Relaxed structures: Fm-3m Al(100) on R-3m Sr3V2O8(0001)

10 cells of Al(100) on 3 of Sr3V2O8(0001), with [01-1] along [1-210]; the film is strained by +3.1% and −0.8% in the plane and −1.0% along its normal. The learned potential PET-MAD placed the film on the substrate, for up to three pairs of terminations. DFT then relaxed up to 6 Å on each side of the interface, with the rest of the substrate held and the rest of the film rigid, and the same atoms of each slab alone.

The interface (Al60O72Sr27V18), relaxed in r2SCAN+rVV10:
177
Lattice="5.5787 0 0 -2.7894 14.4939 0 0 0 44.8" pbc="T T F"
Sr 5.482 0.011 6.719
Sr 2.693 4.842 6.719
Sr -0.097 9.674 6.719
O 2.416 0.122 6.96
O -0.373 4.954 6.96
O 2.416 9.785 6.96
O 4.235 2.178 7.148
O 1.446 7.01 7.148
O -1.344 11.841 7.148
O 1.511 2.726 7.348
O -1.278 7.558 7.348
O 1.511 12.389 7.348
V 2.739 1.606 7.731
V -0.05 6.438 7.731
V 2.739 11.269 7.731
O 2.981 4.674 8.998
O 0.192 9.505 8.998
O -2.598 14.337 8.998
Sr -0.165 3.414 9.136
Sr 2.624 8.245 9.136
Sr -0.165 13.076 9.136
O 2.885 1.289 9.404
O 0.095 6.12 9.404
O 2.885 10.952 9.404
V 5.573 0.002 10.677
V 2.784 4.833 10.677
V -0.006 9.664 10.677
O -0.07 1.635 11.172
O 1.397 3.991 11.209
O 2.719 6.466 11.172
O -1.392 8.823 11.209
O -0.07 11.297 11.172
O 1.397 13.654 11.209
O 4.156 4.078 11.344
O 1.367 8.909 11.344
O -1.423 13.741 11.344
Sr 2.789 1.61 11.816
Sr 0 6.442 11.816
Sr 2.789 11.273 11.816
Sr 0 3.221 13.236
Sr 2.789 8.052 13.236
Sr 0 12.883 13.236
O 1.395 0.806 13.835
O 4.183 0.806 13.835
O 2.789 3.22 13.835
O 1.394 5.637 13.835
O 4.185 5.637 13.835
O 0 8.051 13.835
O -1.395 10.468 13.835
O 1.395 10.468 13.835
O 2.789 12.883 13.835
V 0 0 14.419
V 2.789 4.831 14.419
V 0 9.663 14.419
O 0 3.221 15.646
O 2.789 8.052 15.646
O 0 12.883 15.646
Sr 2.789 1.61 15.882
Sr 0 6.442 15.882
Sr 2.789 11.273 15.882
O 0 0 16.118
O 2.789 4.831 16.118
O 0 9.663 16.118
V 0 3.221 17.345
V 2.789 8.052 17.345
V 0 12.883 17.345
O 2.789 0.001 17.93
O 1.395 2.415 17.93
O 4.183 2.415 17.93
O 0 4.832 17.93
O -1.394 7.247 17.93
O 1.394 7.247 17.93
O 2.789 9.664 17.93
O -1.395 12.078 17.93
O 1.395 12.078 17.93
Sr 0 0 18.528
Sr 2.789 4.831 18.528
Sr 0 9.663 18.528
Sr 2.789 1.61 19.948
Sr 0 6.442 19.948
Sr 2.789 11.273 19.948
O 4.343 4.113 20.402
O 1.463 8.932 20.411
O 1.315 13.677 20.444
O 0.029 1.617 20.625
O 1.566 3.896 20.624
O 2.629 6.43 20.575
O -1.337 8.755 20.565
O -0.132 11.273 20.55
O -1.447 13.708 20.554
V 0.058 3.251 21.119
V 2.766 8.062 21.084
V -0.052 12.892 21.106
O 2.525 11.503 22.259
O 3.249 1.379 22.467
O -0.525 6.473 22.471
Sr 0.173 9.664 22.544
Sr 3.074 4.791 22.564
Sr 2.602 14.338 22.551
O 2.53 8.221 22.748
O -0.149 3.495 22.779
O 0.023 12.951 22.801
V 2.773 11.342 23.936
V 2.746 1.537 24.082
V 0.029 6.521 24.087
O 1.103 1.212 24.224
O 1.515 5.743 24.292
O -1.431 10.417 24.327
O 2.899 3.155 24.531
O 0.173 8.104 24.58
O 1.419 10.559 24.612
O 2.962 12.883 24.603
Sr 0.381 3.443 25.099
Sr 2.694 8.33 25.105
O 4.464 5.757 25.239
Sr -0.101 12.512 25.17
O 3.66 0.525 25.266
Al 3.922 0.694 27.052
Al 4.312 5.843 27.076
Al 1.277 0.1 28.043
Al 1.524 5.885 28.046
Al 4.284 3.195 28.11
Al -1.343 8.617 28.137
Al 1.508 2.983 28.205
Al 1.439 8.822 28.226
Al -1.366 11.627 28.21
Al 1.436 11.676 28.207
Al 2.884 1.525 30.043
Al 0.044 1.562 30.078
Al 0.067 4.487 30.107
Al 2.872 4.478 30.105
Al 0.048 7.3 30.113
Al 2.852 7.313 30.138
Al 0.047 13.186 30.085
Al 2.814 13.181 30.112
Al 0.037 10.219 30.163
Al 2.845 10.222 30.165
Al 1.448 0.136 32.113
Al 4.236 0.106 32.109
Al 1.454 2.998 32.058
Al 4.241 3.004 32.107
Al 1.454 5.888 32.14
Al 4.248 5.903 32.129
Al -1.337 8.797 32.137
Al 1.449 8.771 32.123
Al -1.348 11.744 32.112
Al 1.44 11.694 32.121
Al 0.053 1.556 34.139
Al 2.843 1.556 34.139
Al 0.053 4.455 34.139
Al 2.843 4.455 34.139
Al 0.053 7.354 34.139
Al 2.843 7.354 34.139
Al 0.053 10.253 34.139
Al 2.843 10.253 34.139
Al 0.053 13.152 34.139
Al 2.843 13.152 34.139
Al 1.444 0.107 36.133
Al 4.234 0.107 36.133
Al 1.444 3.006 36.133
Al 4.234 3.006 36.133
Al 1.444 5.904 36.133
Al 4.234 5.904 36.133
Al -1.345 8.803 36.133
Al 1.444 8.803 36.133
Al -1.345 11.702 36.133
Al 1.444 11.702 36.133
Al 0.049 1.553 38.146
Al 2.838 1.553 38.146
Al 0.049 4.452 38.146
Al 2.838 4.452 38.146
Al 0.049 7.351 38.146
Al 2.838 7.351 38.146
Al 0.049 10.249 38.146
Al 2.838 10.249 38.146
Al 0.049 13.148 38.146
Al 2.838 13.148 38.146

The strained slab of Fm-3m Al(100) alone (Al60), relaxed in r2SCAN+rVV10:
60
Lattice="5.5787 0 0 -2.7894 14.4939 0 0 0 23.04" pbc="T T F"
Al 1.447 0.158 6.499
Al 4.236 0.158 6.499
Al 1.447 3.057 6.499
Al 4.236 3.057 6.499
Al 1.446 5.955 6.499
Al 4.236 5.955 6.499
Al -1.343 8.854 6.498
Al 1.447 8.854 6.499
Al -1.343 11.753 6.499
Al 1.447 11.753 6.499
Al 0.053 1.607 8.498
Al 2.842 1.607 8.498
Al 0.052 4.506 8.498
Al 2.842 4.506 8.498
Al 0.052 7.405 8.498
Al 2.842 7.405 8.498
Al 0.052 10.303 8.498
Al 2.842 10.303 8.498
Al 0.052 13.202 8.498
Al 2.842 13.202 8.498
Al 1.448 0.158 10.516
Al 4.237 0.158 10.516
Al 1.448 3.057 10.516
Al 4.237 3.057 10.516
Al 1.447 5.955 10.516
Al 4.237 5.955 10.516
Al -1.342 8.854 10.516
Al 1.448 8.854 10.516
Al -1.342 11.753 10.516
Al 1.448 11.753 10.516
Al 0.054 1.607 12.521
Al 2.843 1.607 12.521
Al 0.054 4.506 12.521
Al 2.843 4.506 12.521
Al 0.054 7.405 12.521
Al 2.843 7.405 12.521
Al 0.054 10.304 12.521
Al 2.843 10.304 12.521
Al 0.054 13.203 12.521
Al 2.843 13.203 12.521
Al 1.445 0.158 14.516
Al 4.234 0.158 14.516
Al 1.445 3.057 14.516
Al 4.234 3.057 14.516
Al 1.445 5.955 14.516
Al 4.234 5.955 14.516
Al -1.344 8.854 14.516
Al 1.445 8.854 14.516
Al -1.344 11.753 14.516
Al 1.445 11.753 14.516
Al 0.05 1.604 16.529
Al 2.839 1.604 16.529
Al 0.05 4.503 16.529
Al 2.839 4.503 16.529
Al 0.05 7.402 16.529
Al 2.839 7.402 16.529
Al 0.05 10.3 16.529
Al 2.839 10.3 16.529
Al 0.05 13.199 16.529
Al 2.839 13.199 16.529
